Relaxed point defects in InYSe3 (I41/amd)

Each is one defect in a periodic cell, named by the atoms that it adds and removes. Nearby atoms may have rearranged, and its site needn't be the most stable one. Unless it was free, the lattice is the bulk crystal's, which may come from another functional.

One interstitial In atom (In17Se48Y16, charge +2, atomic moments summing to 0.7 μB), loosely relaxed in r2SCAN:
81
Lattice="-8.2606 -8.2606 0 8.2606 -8.2606 0 -4.1303 -4.1303 17.3475" pbc="T T T"
Se -1.918 -2.069 0.038
Se -1.874 -10.328 0.05
Se 1.962 -10.33 0.105
Se 2.031 -2.063 0.066
In 4.217 -10.329 1.448
In -4.062 -10.328 1.478
Se 0.008 -16.49 2.645
Se 0.005 -12.573 2.625
Se 0.006 -8.087 2.618
Se 0.009 -4.165 2.638
Y -6.237 -6.339 2.825
Y 2.022 -6.057 2.821
Y -1.995 -14.562 2.861
Y -1.992 -6.095 2.858
Se -4.036 -12.474 2.998
Se -4.034 -8.181 2.999
Se 4.088 -8.179 2.997
Se -4.17 -4.218 2.998
In 1.151 -10.328 3.546
Se -2.114 -14.455 5.723
Se -6.044 -6.187 5.688
Se -2.114 -6.198 5.721
Se 2.216 -6.202 5.685
Y -4.084 -12.28 5.912
Y -4.085 -8.371 5.912
Y 4.205 -8.339 5.906
Y -4.051 -4.052 5.906
Se -2.07 -10.326 6.01
Se 2.167 -10.329 6.024
Se 6.155 -10.324 6.036
Se -6.072 -10.327 6.052
In 0.073 -14.454 7.206
In 0.075 -6.198 7.202
Se -8.226 -12.306 8.629
Se 0.07 -12.282 8.649
Se 0.076 -8.376 8.639
Se -8.22 -8.344 8.637
Se -4.079 -12.326 8.74
Se 4.127 -12.275 8.749
In -10.277 -10.312 8.687
In -6.144 -10.337 8.701
In -2.009 -10.32 8.672
Se 4.122 -8.375 8.749
Se -4.083 -8.328 8.741
In 2.123 -10.335 8.928
In -4.108 -14.462 10.225
In -4.111 -6.19 10.221
Se -10.225 -10.324 11.323
Se -6.222 -10.329 11.339
Se -1.991 -10.327 11.315
Y -8.226 -12.278 11.483
Y -0.014 -12.287 11.521
Se 1.994 -10.328 11.534
Y -8.22 -8.375 11.494
Y -0.015 -8.369 11.509
Se -6.298 -14.471 11.64
Se -1.931 -14.48 11.67
Se 1.972 -14.443 11.658
Se -1.937 -6.177 11.671
Se 0.042 -16.419 14.389
Se -8.216 -12.496 14.374
Se 0.017 -12.512 14.41
Se 0.019 -8.141 14.395
Y -6.057 -14.465 14.503
Y -2.141 -14.479 14.546
Y -6.049 -6.189 14.523
Y -2.143 -6.176 14.548
Se -4.099 -16.477 14.608
Se -4.09 -12.463 14.597
Se -4.09 -8.191 14.698
Se -4.1 -4.178 14.708
In -8.215 -10.335 15.825
In 0.037 -10.319 15.822
In -4.119 -16.582 17.217
In -4.119 -12.34 17.205
Se -6.087 -18.574 17.339
Se -2.109 -18.567 17.315
In -12.336 -12.376 17.334
Se -6.076 -10.342 17.335
Se -2.116 -10.349 17.311
In -4.067 -8.276 17.324

Se in place of one Y atom (In16Se49Y15, charge +1), loosely relaxed in r2SCAN:
80
Lattice="-8.2606 -8.2606 0 8.2606 -8.2606 0 -4.1303 -4.1303 17.3475" pbc="T T T"
Se -2.012 -10.352 0.007
Se 2.007 -2.095 0.006
Se 1.978 -10.33 0.067
Se -1.977 -2.074 0.068
In -4.133 -10.325 1.514
In 4.131 -10.324 1.525
Se 0.004 -16.439 2.618
Se -0.006 -12.455 2.639
Se -0.003 -8.182 2.627
Se 0.008 -4.2 2.648
Y -1.96 -14.447 2.778
Y 1.958 -14.441 2.789
Y -1.954 -6.185 2.807
Y 1.962 -6.19 2.788
Se -4.132 -12.482 3.008
Se -4.131 -8.153 2.985
Se 4.133 -8.151 2.992
Se -4.126 -4.222 3.013
Se -2.166 -14.44 5.686
Se -6.099 -6.178 5.694
Se -2.168 -6.193 5.723
Se 2.158 -6.195 5.71
Y -4.122 -12.282 5.889
Y 4.115 -12.279 5.891
Y -4.144 -8.35 5.857
Y 4.137 -8.346 5.86
Se -2.122 -10.307 5.979
Se 2.115 -10.303 5.986
Se -6.113 -10.326 6.051
Se 6.108 -10.322 6.05
In -0.006 -14.424 7.153
In -0.001 -6.142 7.179
Se -8.256 -12.286 8.642
In -2.069 -10.33 8.599
In 2.088 -10.333 8.609
Se -8.254 -8.299 8.636
In -2.05 -18.544 8.682
Se 0.004 -12.276 8.669
In -6.189 -10.29 8.687
Se 0.008 -8.388 8.709
Se -4.101 -8.337 8.726
Se 4.112 -8.333 8.726
Se -4.08 -12.265 8.778
Se 4.09 -12.264 8.78
In -4.167 -14.455 10.22
In -4.097 -6.196 10.219
Se -10.251 -10.314 11.323
Se -6.268 -10.314 11.326
Se -1.868 -10.151 11.345
Se 1.87 -10.152 11.352
Se 0.001 -8.55 11.378
Y 0 -12.351 11.533
Y -8.262 -12.305 11.494
Y -8.261 -8.353 11.487
Se -6.348 -14.509 11.605
Se -1.914 -6.251 11.605
Se -1.972 -14.417 11.668
Se 1.971 -14.419 11.668
Se -0.004 -8.233 14.172
Se -0.003 -16.428 14.356
Se -8.265 -12.512 14.362
Se -0.003 -12.507 14.37
Y -6.088 -14.476 14.484
Y -2.179 -6.219 14.486
Y -2.175 -14.474 14.579
Y -6.09 -6.216 14.579
Se -4.13 -16.462 14.685
Se -4.137 -12.478 14.675
Se -4.136 -8.206 14.691
Se -4.128 -4.22 14.669
In -8.259 -10.339 15.828
In -0.004 -10.299 15.798
Se -6.122 -18.592 17.269
Se -2.148 -18.591 17.282
In -4.146 -16.53 17.338
In -4.157 -12.402 17.327
Se -6.116 -10.331 17.295
Se -2.14 -10.331 17.279
In -4.117 -8.274 17.344
In -4.109 -4.141 17.32

Se in place of one Y atom (In16Se49Y15, charge -1), relaxed in r2SCAN:
80
Lattice="-8.2606 -8.2606 0 8.2606 -8.2606 0 -4.1303 -4.1303 17.3475" pbc="T T T"
Se -1.967 -10.269 0.036
In -8.247 -8.25 0.03
In -0.008 -8.251 0.035
Se 1.964 -2.017 0.038
Se 1.983 -10.311 0.06
Se -1.979 -2.058 0.065
In -4.132 -10.318 1.48
In 4.131 -10.323 1.517
Se 0.002 -12.438 2.632
Se 0 -4.19 2.647
Se 0.008 -16.411 2.686
Se -0.007 -8.153 2.693
Y -1.957 -14.425 2.807
Y 1.968 -14.422 2.787
Y -1.976 -6.171 2.789
Y 1.967 -6.174 2.813
Se -4.127 -12.459 2.991
Se -4.143 -8.135 2.953
Se 4.146 -8.134 2.966
Se -4.132 -4.199 3.016
Se -2.148 -14.411 5.683
Se -6.119 -6.154 5.672
Se -2.211 -6.157 5.667
Se 2.208 -6.157 5.682
Y -4.181 -8.327 5.835
Y 4.181 -8.328 5.848
Y 4.099 -12.254 5.919
Y -4.105 -12.245 5.899
Se -2.126 -10.25 5.867
Se 2.123 -10.25 5.869
Se -6.126 -10.316 6.013
Se 6.12 -10.321 6.025
In -0.008 -6.21 7.077
In 0.001 -14.393 7.215
In 1.929 -9.98 8.448
In -1.944 -10.014 8.456
Se -8.259 -12.313 8.558
Se -0.002 -12.229 8.61
Se -8.262 -8.331 8.608
Se -4.102 -16.518 8.694
Se -4.042 -12.228 8.743
In -6.17 -10.35 8.666
Se -4.156 -8.266 8.687
In -2.097 -2.105 8.674
Se 4.041 -12.242 8.755
Se -0.014 -8.159 8.762
In -4.198 -14.365 10.232
In -4.054 -6.121 10.235
Se -1.978 -10.426 11.109
Se 2.003 -10.442 11.082
Se -10.243 -10.386 11.304
Se -6.278 -10.387 11.3
Y -8.26 -12.438 11.411
Y 0.006 -12.405 11.517
Y -8.259 -8.429 11.459
Se -6.306 -14.549 11.648
Se -1.962 -14.51 11.655
Se 1.968 -14.516 11.659
Se -1.947 -6.296 11.652
Se 0.022 -9.463 12.032
Se -8.265 -12.484 14.312
Se -0.005 -16.445 14.353
Se 0 -12.522 14.407
Y -6.103 -14.461 14.469
Y -2.169 -14.476 14.546
Y -2.163 -6.206 14.472
Y -6.096 -6.223 14.55
Se -4.134 -16.458 14.696
Se -4.12 -12.485 14.726
Se -4.132 -8.204 14.706
Se -0.002 -8.041 14.731
Se -4.146 -4.229 14.724
In -8.262 -10.357 15.815
In 0.001 -10.333 15.879
Se -6.092 -18.603 17.314
Se -2.146 -18.564 17.286
In -4.162 -16.493 17.333
Se -6.121 -10.306 17.292
Se -2.164 -10.344 17.321
In -4.102 -8.236 17.346

Se in place of one In atom (In15Se49Y16, charge +1), relaxed in r2SCAN:
80
Lattice="-8.2606 -8.2606 0 8.2606 -8.2606 0 -4.1303 -4.1303 17.3475" pbc="T T T"
In 0.019 -12.387 0.027
In -0.011 -8.282 0.005
Se 8.242 -8.275 0.005
Se -1.898 -1.948 0.046
Se 1.901 -1.947 0.046
Se -2.035 -10.347 0.054
Se 2.04 -10.338 0.053
In -4.158 -10.263 1.545
In 4.159 -10.259 1.551
Se 0.005 -12.424 2.646
Se 0.001 -8.187 2.626
Se 0.004 -4.174 2.586
Se -0.003 -16.438 2.662
Y -1.945 -14.434 2.849
Y 1.948 -14.44 2.841
Y -1.954 -6.178 2.802
Y 1.958 -6.18 2.806
Se -4.135 -12.471 2.956
Se -4.137 -8.12 3.007
Se 4.142 -8.119 3.012
Se -4.123 -4.211 2.953
Se -2.172 -14.442 5.699
Se -6.089 -6.181 5.693
Se -2.164 -6.184 5.672
Se 2.163 -6.184 5.674
Y -4.14 -12.273 5.873
Y 4.14 -12.273 5.869
Y -4.128 -8.351 5.9
Y 4.124 -8.351 5.908
Se -6.12 -10.31 6.021
Se -2.146 -10.319 6.025
Se 2.144 -10.319 6.024
Se 6.118 -10.309 6.023
In -0.001 -6.202 7.149
In 0.002 -14.46 7.161
Se -8.26 -12.313 8.604
Se 0 -12.309 8.607
Se -8.261 -8.341 8.626
Se 0.001 -8.339 8.623
Se -4.132 -12.311 8.722
Se 4.129 -12.311 8.718
In -6.197 -10.327 8.673
In -2.065 -10.325 8.673
In 2.065 -10.324 8.674
Se -4.13 -8.343 8.736
Se 4.13 -8.34 8.744
In -2.065 -2.068 8.673
In -4.131 -14.449 10.196
In -4.13 -6.192 10.184
Se -10.251 -10.343 11.322
Se -6.274 -10.333 11.322
Se -1.986 -10.333 11.321
Se 1.992 -10.34 11.325
Y -8.255 -12.3 11.442
Y -0.002 -12.298 11.443
Y -8.272 -8.381 11.474
Y 0.008 -8.379 11.474
Se 1.958 -14.472 11.647
Se -1.958 -6.209 11.649
Se -6.294 -14.468 11.673
Se -1.966 -14.467 11.67
Se -8.272 -12.529 14.336
Se 0.009 -12.532 14.336
Se -0.008 -16.44 14.39
Se 0.002 -8.18 14.391
Y -6.091 -14.469 14.543
Y -2.174 -14.47 14.54
Y -6.08 -6.216 14.498
Y -2.183 -6.211 14.502
Se -4.132 -12.468 14.727
Se -4.13 -8.227 14.693
Se -4.137 -4.225 14.688
Se -4.132 -16.475 14.752
In -8.289 -10.385 15.799
In 0.029 -10.387 15.796
Se -6.035 -18.718 17.303
Se -2.224 -18.719 17.302
Se -6.168 -10.325 17.293
Se -2.089 -10.335 17.296
In -4.11 -8.31 17.309

Y in place of one Se atom (In16Se47Y17, charge +1), loosely relaxed in r2SCAN:
80
Lattice="-8.2606 -8.2606 0 8.2606 -8.2606 0 -4.1303 -4.1303 17.3475" pbc="T T T"
Se 1.922 -6.266 0
In 0.036 -4.099 0.017
Se 2.014 -2.056 0.042
Se 1.9 -10.272 0.073
Se -1.979 -2.069 0.09
In -4.098 -10.291 1.502
In 4.108 -10.259 1.485
Se -0.006 -16.446 2.635
Se -0.033 -12.438 2.615
Se -0.006 -4.183 2.648
Y -1.972 -14.457 2.792
Y 1.933 -14.432 2.757
Se 0.008 -8.153 2.783
Y -1.995 -6.136 2.824
Se -4.153 -8.103 2.914
Y 1.998 -6.115 2.879
Se -4.114 -12.461 2.983
Se 4.104 -8.154 3.019
Se -4.149 -4.187 2.971
Y -0.086 -8.478 5.49
Se -6.109 -6.138 5.644
Se -2.121 -14.435 5.702
Se -2.102 -6.295 5.697
Se 2.137 -6.265 5.711
Se -2.152 -10.266 5.778
Y -4.199 -8.346 5.801
Y -4.053 -4.113 5.827
Y -4.114 -12.293 5.905
Y 4.192 -8.286 5.918
Se -6.092 -10.364 6.055
Se 2.069 -10.286 6.137
Se 6.076 -10.337 6.075
In 0.042 -14.505 7.201
In 0.112 -6.469 7.977
Se -8.243 -12.192 8.61
Se -8.189 -8.382 8.646
In -2.029 -18.422 8.73
Se 0.018 -12.41 8.693
In -6.07 -10.415 8.746
Se -4.232 -8.287 8.66
Se 4.033 -8.335 8.745
Se -3.966 -4.14 8.696
Se -3.895 -12.201 8.768
In 2.185 -10.795 8.778
In -1.798 -9.929 8.962
In -4.142 -14.401 10.162
In -4.226 -6.265 10.231
Se 1.89 -10.306 11.288
Y -8.255 -12.25 11.428
Se -10.287 -10.311 11.36
Se -6.232 -10.329 11.396
Se -6.414 -14.543 11.521
Y -8.242 -8.391 11.511
Y -0.112 -12.332 11.573
Y -0.208 -8.512 11.627
Se -1.975 -6.217 11.591
Se -1.985 -14.535 11.667
Se 1.933 -14.447 11.735
Se -2.049 -10.453 11.849
Se -8.256 -12.522 14.332
Se 0.017 -16.458 14.403
Y -6.083 -14.474 14.414
Se 0.009 -12.584 14.45
Se 0.001 -8.162 14.438
Y -2.179 -14.525 14.542
Se -4.112 -12.493 14.467
Y -2.178 -6.19 14.53
Y -6.076 -6.238 14.594
Se -4.158 -16.488 14.686
Se -4.104 -8.219 14.733
Se -4.139 -4.205 14.709
In -8.241 -10.391 15.83
In -0.064 -10.383 15.828
In -4.145 -12.369 17.077
In -4.114 -20.628 17.343
Se -2.146 -18.546 17.26
In -4.212 -16.51 17.322
Se -6.083 -14.378 17.339
Se -6.059 -10.377 17.307
Se 2.091 -10.328 17.286

Y in place of one Se atom (In16Se47Y17, charge +3), loosely relaxed in r2SCAN:
80
Lattice="-8.2606 -8.2606 0 8.2606 -8.2606 0 -4.1303 -4.1303 17.3475" pbc="T T T"
Se -1.92 -10.255 0.044
In -8.229 -8.249 0.005
Se 2.004 -2.066 0.038
Se 1.905 -10.248 0.076
Se -1.985 -2.053 0.077
In -4.113 -10.271 1.481
In 4.113 -10.277 1.49
Se 0.001 -12.458 2.644
Se 0.003 -4.174 2.625
Se 0.012 -16.469 2.652
Y -1.939 -14.473 2.779
Y 1.949 -14.466 2.777
Se -0.001 -8.177 2.81
Y -1.984 -6.116 2.804
Y 1.986 -6.119 2.807
Se -4.106 -12.462 2.974
Se -4.102 -8.146 2.999
Se 4.106 -8.146 3.004
Se -4.149 -4.199 2.988
Y -0.004 -8.423 5.492
Se -2.167 -14.4 5.698
Se -2.065 -6.3 5.707
Se 2.065 -6.299 5.709
Se -6.091 -6.136 5.698
Y -4.216 -12.345 5.815
Y -4.04 -4.085 5.828
Y -4.2 -8.307 5.865
Y 4.198 -8.309 5.867
Se -6.091 -10.333 6.059
Se -2.086 -10.299 6.143
Se 2.082 -10.298 6.144
Se 6.091 -10.33 6.076
In 0.001 -14.467 7.156
In 0.018 -6.482 8.11
Se -8.264 -12.178 8.616
In -2.043 -18.481 8.74
Se -4.261 -12.446 8.69
Se -0.003 -12.326 8.66
In -6.22 -10.244 8.722
Se -4.064 -8.39 8.722
Se 4.058 -8.393 8.726
Se -8.252 -8.302 8.665
Se -4.002 -4.172 8.702
In -2.284 -10.689 8.794
In 2.274 -10.684 8.797
In -4.111 -14.569 10.262
In -4.155 -6.305 10.255
Se -2 -10.292 11.324
Se 1.964 -10.277 11.323
Se -2.013 -18.528 11.375
Se -6.226 -10.28 11.361
Y -0.009 -12.294 11.544
Y -8.256 -12.206 11.455
Se -6.372 -14.488 11.58
Y -8.238 -8.344 11.553
Se -1.912 -6.2 11.603
Se -1.943 -14.447 11.662
Se 1.96 -14.417 11.688
Y -0.027 -8.366 11.657
Se -8.243 -12.508 14.341
Se 0.024 -16.422 14.421
Se -4.121 -12.478 14.44
Se -0.02 -12.518 14.381
Se -0.026 -8.179 14.422
Y -6.081 -14.465 14.507
Y -2.188 -6.149 14.539
Y -2.179 -14.509 14.556
Y -6.075 -6.191 14.588
Se -4.147 -16.474 14.699
Se -4.117 -8.188 14.694
Se -4.139 -4.17 14.709
In -8.241 -10.374 15.824
In -0.022 -10.387 15.873
In -4.15 -12.352 17.049
Se -6.126 -18.577 17.295
Se -2.123 -18.565 17.289
In -4.132 -16.517 17.343
Se -6.057 -10.377 17.292
Se -2.216 -10.386 17.299
In -4.133 -8.239 17.33

Y in place of one Se atom (In16Se47Y17, charge +5), loosely relaxed in r2SCAN:
80
Lattice="-8.2606 -8.2606 0 8.2606 -8.2606 0 -4.1303 -4.1303 17.3475" pbc="T T T"
Se 1.795 -1.91 0.029
Se -1.995 -10.287 0.06
Se 1.974 -10.295 0.076
Se -1.787 -1.925 0.051
In -4.2 -10.212 1.377
In 4.192 -10.216 1.371
Se -0.003 -12.606 2.615
Se -0.011 -8.198 2.623
Y -2.243 -14.172 2.765
Y 2.238 -14.172 2.757
Y -1.933 -6.22 2.757
Y 1.924 -6.228 2.77
Se 0 -4.138 2.761
Se -4.292 -12.337 2.984
Se -4.174 -8.086 2.956
Se 4.173 -8.088 2.956
Se -3.974 -4.076 2.982
Y 0.002 -3.674 5.505
Se -2.164 -14.453 5.607
Se -6.103 -6.196 5.603
Se -2.03 -6.015 5.684
Se 2.029 -6.02 5.691
Y -4.033 -8.252 5.846
Y 4.028 -8.25 5.848
Y -4.023 -12.238 5.917
Y 4.016 -12.242 5.907
Se 2.131 -10.26 6.048
Se -6.081 -10.233 6.006
Se 6.082 -10.236 5.992
Se -2.126 -10.26 6.055
In -0.005 -14.458 7.145
In -0.01 -6.468 7.428
Se 0.014 -4.064 8.433
Se 0.018 -12.344 8.606
Se -8.249 -8.37 8.596
Se -4.181 -12.302 8.721
Se 4.207 -12.305 8.709
In -2.08 -10.462 8.736
In 2.14 -10.448 8.737
Se 0.027 -8.558 8.735
Se -4.045 -8.288 8.682
Se 4.091 -8.297 8.684
In -2.14 -18.424 8.758
In -6.061 -10.136 8.777
In -4.128 -14.452 10.248
In -4.14 -6.188 10.245
Se -10.265 -10.365 11.345
Y -8.243 -12.301 11.368
Se -2.024 -10.374 11.364
Se 2.027 -10.398 11.363
Se -6.258 -10.334 11.357
Y -0.018 -12.312 11.481
Y -8.288 -8.389 11.513
Se -6.325 -14.486 11.633
Se 1.915 -14.495 11.595
Y 0.019 -8.45 11.594
Se -1.89 -6.235 11.558
Se -1.964 -14.483 11.664
Se -4.148 -4.156 14.207
Se -8.266 -12.458 14.286
Se -0.023 -16.388 14.39
Se -0.005 -12.494 14.386
Se 0.006 -8.114 14.45
Y -2.168 -6.166 14.421
Y -6.088 -14.4 14.522
Y -2.196 -14.425 14.546
Se -4.123 -8.164 14.475
Y -6.1 -6.197 14.455
Se -4.15 -16.444 14.71
Se -4.134 -12.397 14.701
In -8.252 -10.331 15.758
In -0.019 -10.329 15.801
In 4.13 -12.2 16.73
In -4.122 -8.21 17.074
Se -6.08 -18.646 17.31
Se -2.179 -18.641 17.291
In -4.133 -16.469 17.314
In -4.156 -12.311 17.312
Se -6.094 -10.187 17.28
Se -2.189 -10.196 17.295

Y in place of one Se atom (In16Se47Y17, charge -1), loosely relaxed in r2SCAN:
80
Lattice="-8.2606 -8.2606 0 8.2606 -8.2606 0 -4.1303 -4.1303 17.3475" pbc="T T T"
Se -1.983 -10.279 0.009
Se 1.977 -10.305 0.043
In -0.007 -8.238 -0.001
Se -1.984 -2.06 0.049
Se 1.991 -2.036 0.019
In -4.12 -10.288 1.499
In 4.122 -10.298 1.515
Se 0.002 -16.424 2.633
Se -0.005 -12.42 2.585
Se -0.004 -8.168 2.647
Se 0.002 -4.175 2.624
Y -1.953 -14.418 2.763
Y 1.949 -14.414 2.757
Y -1.965 -6.172 2.841
Se -4.143 -12.478 2.922
Se -4.175 -8.1 2.918
Se 4.172 -8.104 2.923
Y 1.962 -6.174 2.851
Se -4.121 -4.222 2.936
Se -2.214 -10.249 5.414
Se 2.227 -10.248 5.457
Se -2.118 -14.413 5.643
Se -6.128 -6.154 5.638
Se -2.233 -6.115 5.664
Se 2.249 -6.112 5.668
Y -4.105 -12.255 5.827
Y 4.119 -12.259 5.837
Y -4.126 -8.272 5.831
Y 4.141 -8.271 5.833
Se -6.079 -10.295 6.033
Se 6.093 -10.297 6.03
Y -0.009 -10.14 7.013
In 0.011 -14.605 7.168
In 0.01 -6.778 7.318
Se -0.007 -12.468 8.619
Se -8.262 -8.46 8.637
Se -0.005 -4.214 8.55
Se -3.938 -16.47 8.71
Se -3.982 -12.145 8.737
Se 3.969 -12.139 8.741
In -6.267 -10.508 8.657
Se -4.331 -8.202 8.71
In -2.008 -2.241 8.656
In -2.159 -9.911 9.229
In 2.141 -9.898 9.228
In -4.089 -14.336 10.153
In -4.172 -6.072 10.154
Se -10.248 -10.384 11.309
Se -6.277 -10.391 11.312
Y -8.268 -12.347 11.371
Y 0.002 -12.302 11.513
Y -8.259 -8.405 11.477
Se -6.321 -14.549 11.579
Se -1.945 -6.293 11.588
Se -1.945 -14.476 11.676
Se 1.947 -14.479 11.681
Y 0.001 -8.515 11.766
Se -2.009 -10.384 11.862
Se 2.008 -10.384 11.865
Se -8.267 -12.477 14.294
Se -0.004 -16.427 14.356
Se 0.004 -12.542 14.42
Y -6.063 -14.38 14.487
Y -2.173 -14.449 14.542
Se 0.002 -8.067 14.519
Y -6.088 -6.206 14.55
Y -2.197 -6.139 14.502
Se -4.15 -16.423 14.656
Se -4.105 -12.422 14.682
Se -4.112 -8.18 14.697
Se -4.157 -4.18 14.68
In -0.014 -10.354 15.841
In -8.249 -10.343 15.818
Se -2.161 -18.568 17.244
Se -6.099 -18.574 17.256
In -4.143 -16.493 17.294
Se -6.115 -10.318 17.293
Se -2.149 -10.323 17.309
In -4.118 -8.252 17.339
In -4.124 -4.137 17.339

Y in place of one Se atom (In16Se47Y17, charge +4, atomic moments summing to 0.6 μB), loosely relaxed in r2SCAN:
80
Lattice="-8.2606 -8.2606 0 8.2606 -8.2606 0 -4.1303 -4.1303 17.3475" pbc="T T T"
Se -1.974 -10.29 0.037
Se -1.774 -1.919 0.035
Se 1.8 -1.907 0.011
Se 1.959 -10.3 0.056
In -4.185 -10.221 1.386
In 4.186 -10.225 1.385
Se -0.004 -12.621 2.609
Se -0.01 -8.191 2.625
Y -2.261 -14.184 2.777
Y 2.251 -14.185 2.768
Y -1.939 -6.205 2.764
Y 1.931 -6.212 2.781
Se -0.002 -4.127 2.772
Se -4.295 -12.353 2.994
Se -4.157 -8.076 2.958
Se 4.152 -8.075 2.961
Se -3.975 -4.099 2.993
Y 0.001 -3.694 5.51
Se -2.158 -14.451 5.614
Se -6.097 -6.193 5.609
Se -2.026 -6.021 5.695
Se 2.036 -6.023 5.7
Y -4.037 -8.24 5.83
Y 4.04 -8.238 5.832
Y -4.026 -12.254 5.902
Y 4.027 -12.256 5.894
Se -6.08 -10.24 6.006
Se 6.085 -10.243 5.988
Se -2.141 -10.261 6.052
Se 2.147 -10.26 6.054
In 0.003 -14.452 7.153
In -0.001 -6.456 7.44
Se -0.001 -4.031 8.46
Se 0.003 -12.323 8.618
Se -8.265 -8.382 8.607
Se -4.191 -12.3 8.718
Se 4.197 -12.308 8.709
In -2.097 -10.453 8.741
In 2.127 -10.445 8.741
Se 0.012 -8.564 8.74
Se -4.068 -8.296 8.678
Se 4.092 -8.302 8.682
In -2.14 -18.44 8.774
In -6.093 -10.149 8.783
In -4.127 -14.454 10.241
In -4.141 -6.193 10.242
Y -8.247 -12.293 11.384
Se -10.274 -10.363 11.375
Se -2.03 -10.368 11.38
Se 2.026 -10.392 11.375
Se -6.261 -10.331 11.375
Y -0.02 -12.304 11.485
Y -8.292 -8.389 11.516
Se -6.328 -14.483 11.625
Se 1.907 -14.49 11.588
Y 0.019 -8.447 11.595
Se -1.888 -6.232 11.553
Se -1.964 -14.478 11.662
Se -4.135 -4.148 14.169
Se -8.257 -12.465 14.293
Se -0.012 -16.38 14.39
Se -0.002 -12.497 14.385
Se -4.115 -8.173 14.433
Se 0.009 -8.109 14.446
Y -2.169 -6.164 14.423
Y -6.074 -14.403 14.517
Y -2.194 -14.426 14.549
Y -6.082 -6.191 14.451
Se -4.143 -16.452 14.693
Se -4.127 -12.392 14.69
In -8.247 -10.327 15.767
In -0.02 -10.327 15.809
In 4.133 -12.216 16.701
In -4.118 -8.189 17.039
Se -6.079 -18.652 17.31
Se -2.177 -18.65 17.295
In -4.133 -16.465 17.307
In -4.151 -12.331 17.313
Se -6.078 -10.18 17.275
Se -2.197 -10.188 17.296

In in place of one Se atom (In17Se47Y16, charge +1), relaxed in r2SCAN:
80
Lattice="-8.2606 -8.2606 0 8.2606 -8.2606 0 -4.1303 -4.1303 17.3475" pbc="T T T"
Se -1.908 -10.317 0.033
Se 1.901 -10.32 0.032
Se 1.992 -2.08 0.146
Se -1.989 -2.062 0.151
In 0.028 -16.419 0.449
In -4.059 -10.431 1.438
In 4.053 -10.428 1.431
Y -2.048 -14.486 2.641
Se -0.005 -12.636 2.583
Se 0.003 -8.221 2.649
Y -6.19 -6.189 2.647
Se 0.001 -4.232 2.709
Y -1.964 -6.272 2.817
Y 1.968 -6.268 2.814
Se -4.162 -8.235 2.947
Se 4.154 -8.239 2.949
Se -4.11 -12.555 2.986
Se -4.127 -4.275 3.002
In -8.292 -9.811 4.004
Se -2.129 -14.54 5.571
Se -6.147 -6.269 5.572
Se -2.19 -6.203 5.687
Se 2.168 -6.204 5.689
Y -4.119 -8.373 5.845
Y 4.095 -8.376 5.843
Y -4.062 -12.362 5.866
Y 4.047 -12.357 5.887
Se -6.105 -10.386 5.972
Se 6.089 -10.381 5.995
Se -2.145 -10.339 6.008
Se 2.125 -10.343 6.014
In -0.011 -14.447 7.127
In -0.015 -6.193 7.158
Se -8.262 -12.281 8.598
Se -0.003 -12.313 8.588
Se -8.246 -8.352 8.581
Se -0.008 -8.333 8.602
In -2.054 -18.571 8.72
Se -4.137 -12.313 8.697
Se 4.147 -12.294 8.719
In -6.192 -10.325 8.694
In -2.073 -10.304 8.658
In 2.071 -10.319 8.67
Se -4.161 -8.322 8.691
Se 4.158 -8.348 8.686
In -4.131 -14.461 10.185
In -4.138 -6.181 10.217
Se -6.241 -10.315 11.329
Se -2.026 -10.313 11.29
Se 1.974 -10.286 11.3
Se -10.233 -10.278 11.352
Y -8.26 -12.257 11.478
Y -0.008 -12.261 11.455
Y -8.209 -8.33 11.471
Y -0.052 -8.332 11.467
Se -6.315 -14.447 11.612
Se -1.949 -14.449 11.614
Se 1.98 -14.394 11.692
Se -1.983 -6.142 11.683
Se 0.069 -16.309 14.333
Se -0.051 -12.426 14.34
Se -0.066 -8.055 14.33
Se -8.22 -12.434 14.353
Y -6.079 -14.441 14.498
Y -2.186 -14.444 14.501
Se -4.136 -16.456 14.592
Y 2.211 -14.283 14.623
Y -2.213 -6.04 14.618
Se -4.133 -12.432 14.661
Se -4.138 -8.091 14.652
Se 4.138 -12.367 15.018
In -8.16 -10.223 15.754
In -0.107 -10.224 15.757
Se -6.269 -18.444 17.226
Se -1.988 -18.408 17.231
In -4.153 -16.573 17.233
In -4.122 -12.333 17.308
Se -6.061 -10.282 17.309
Se -2.208 -10.273 17.307
In -4.148 -8.214 17.288
